Relaxed point defects in LuNb4O8 (P-6m2)

Each is one defect in a periodic cell, named by the atoms that it adds and removes. Nearby atoms may have rearranged, and its site needn't be the most stable one. Unless it was free, the lattice is the bulk crystal's, which may come from another functional.

One interstitial He atom (HeLuNb4O8, net moment 0.4 μB), relaxed in r2SCAN with the lattice free:
14
Lattice="-0.0001 0 -5.7365 -2.939 -5.0812 0 -2.939 5.0812 0" pbc="T T T"
He -3.021 -0.024 -5.712
Lu -0.082 0.008 -5.712
O -3.021 -1.7 -4.058
O -4.556 0.823 -4.12
O -1.485 0.823 -4.12
O -3.021 3.455 -4.13
Nb -3.021 -3.342 -2.843
Nb -4.454 -0.866 -2.843
Nb -1.588 -0.866 -2.843
Nb -3.021 1.699 -2.843
O -3.021 -1.7 -1.629
O -4.556 0.822 -1.567
O -1.485 0.823 -1.567
O -3.021 3.455 -1.557
